Relaxed surfaces of ZrPd6Tl (P4/mmm)

Miller indices refer to the conventional cell with roughly a = 4.0 Å, c = 8.1 Å. A slab's termination, or an adsorbate's site, needn't be the most stable one. Unless it was free, the lattice is the bulk crystal's, which may come from another functional.

A (001) slab (12 Pd, 2 Tl and 2 Zr atoms), relaxed in r2SCAN with the first 8 atoms held:
16
Lattice="4.0235 0 0 0 4.0235 0 0 0 29.0375" pbc="T T F"
Zr 0 0 11.529
Pd 2.012 2.012 11.529
Pd 2.012 0 13.48
Pd 0 2.012 13.48
Tl 0 0 15.558
Pd 2.012 2.012 15.558
Pd 2.012 0 17.636
Pd 0 2.012 17.636
Tl 0 0 7.422
Pd 2.012 2.012 7.627
Pd 2.012 0 9.576
Pd 0 2.012 9.576
Zr 0 0 19.61
Pd 2.012 2.012 19.59
Pd 2.012 0 21.485
Pd 0 2.012 21.485

A (112) slab (30 Pd, 5 Tl and 5 Zr atoms), relaxed in r2SCAN:
40
Lattice="5.6901 0 0 0 9.8644 0 0 0 24.3697" pbc="T T F"
Tl 0 3.29 7.376
Pd 0 8.188 7.547
Pd 1.428 0.735 7.595
Pd 4.262 0.735 7.595
Pd 2.845 3.308 7.631
Pd 1.435 5.807 7.568
Pd 4.255 5.807 7.568
Zr 2.845 8.219 7.679
Zr 0 6.562 9.804
Pd 1.426 8.977 9.841
Pd 4.264 8.977 9.841
Tl 2.845 1.64 9.872
Pd 0 1.671 9.881
Pd 1.416 4.157 9.906
Pd 4.274 4.157 9.906
Pd 2.845 6.562 9.853
Pd 1.427 7.343 12.137
Pd 4.263 7.343 12.137
Tl 0 0.009 12.185
Pd 2.845 0.009 12.185
Pd 1.427 2.539 12.232
Pd 4.263 2.539 12.232
Pd 0 4.941 12.185
Zr 2.845 4.941 12.185
Pd 1.426 0.906 14.528
Pd 4.264 0.906 14.528
Pd 2.845 3.32 14.517
Pd 1.416 5.725 14.464
Pd 4.274 5.725 14.464
Pd 0 8.211 14.489
Tl 2.845 8.242 14.498
Zr 0 3.32 14.566
Zr 2.845 1.663 16.69
Pd 2.845 6.574 16.738
Pd 0 1.694 16.823
Pd 1.435 4.075 16.802
Pd 4.255 4.075 16.802
Pd 1.428 9.147 16.774
Pd 4.262 9.147 16.774
Tl 0 6.592 16.994

A (113) slab (72 Pd, 12 Tl and 12 Zr atoms), relaxed in r2SCAN:
96
Lattice="5.6901 0 0 0 23.4757 0 0 0 26.7184" pbc="T T F"
Tl 2.845 0.789 7.479
Pd 0 0.879 7.702
Pd 1.417 3.247 8.049
Pd 4.273 3.247 8.049
Pd 1.433 14.955 8.088
Pd 4.257 14.955 8.088
Pd 2.845 5.543 8.513
Pd 0 17.263 8.472
Zr 0 5.55 8.645
Zr 2.845 17.21 8.636
Pd 1.414 7.874 9.027
Pd 4.276 7.874 9.027
Pd 1.441 19.576 8.985
Pd 4.249 19.576 8.985
Tl 0 22.024 9.229
Tl 2.845 10.388 9.279
Pd 2.845 22.122 9.424
Pd 0 10.351 9.558
Pd 1.425 1.067 10.02
Pd 4.265 1.067 10.02
Pd 1.423 12.783 9.963
Pd 4.268 12.783 9.963
Pd 0 3.438 10.432
Zr 2.845 3.472 10.4
Pd 2.845 15.137 10.437
Zr 0 15.187 10.393
Pd 1.414 5.82 10.912
Pd 4.276 5.82 10.912
Pd 1.425 17.547 10.887
Pd 4.265 17.547 10.887
Tl 0 8.291 11.438
Pd 2.845 8.318 11.448
Tl 2.845 20.049 11.389
Pd 0 20.06 11.406
Pd 1.412 22.499 11.917
Pd 4.279 22.499 11.917
Pd 1.434 10.755 11.951
Pd 4.256 10.755 11.951
Zr 0 1.387 12.431
Pd 2.845 1.394 12.388
Pd 0 13.12 12.367
Zr 2.845 13.098 12.358
Pd 1.416 3.756 12.831
Pd 4.275 3.756 12.831
Pd 1.424 15.485 12.812
Pd 4.266 15.485 12.812
Tl 0 17.97 13.344
Pd 2.845 17.967 13.333
Pd 0 6.229 13.386
Tl 2.845 6.226 13.374
Pd 1.421 8.71 13.907
Pd 4.269 8.71 13.907
Pd 1.43 20.439 13.887
Pd 4.261 20.439 13.887
Pd 0 22.802 14.33
Zr 2.845 22.808 14.288
Zr 0 11.097 14.36
Pd 2.845 11.075 14.352
Pd 1.433 1.696 14.801
Pd 4.257 1.696 14.801
Pd 1.411 13.44 14.767
Pd 4.279 13.44 14.767
Tl 0 4.146 15.329
Pd 2.845 4.135 15.312
Pd 0 15.877 15.27
Tl 2.845 15.904 15.28
Pd 1.42 6.648 15.832
Pd 4.27 6.648 15.832
Pd 1.431 18.375 15.807
Pd 4.259 18.375 15.807
Zr 2.845 9.008 16.326
Pd 0 9.059 16.282
Zr 0 20.723 16.318
Pd 2.845 20.757 16.286
Pd 1.42 23.128 16.699
Pd 4.27 23.128 16.699
Pd 1.422 11.413 16.755
Pd 4.268 11.413 16.755
Pd 2.845 13.844 17.16
Pd 0 2.074 17.294
Tl 0 13.807 17.44
Tl 2.845 2.172 17.49
Pd 1.404 4.619 17.734
Pd 4.287 4.619 17.734
Pd 1.431 16.321 17.691
Pd 4.259 16.321 17.691
Zr 0 6.985 18.082
Zr 2.845 18.645 18.074
Pd 2.845 6.932 18.246
Pd 0 18.652 18.205
Pd 1.412 9.241 18.631
Pd 4.278 9.241 18.631
Pd 1.428 20.949 18.669
Pd 4.263 20.949 18.669
Pd 2.845 23.317 19.017
Tl 0 23.406 19.239
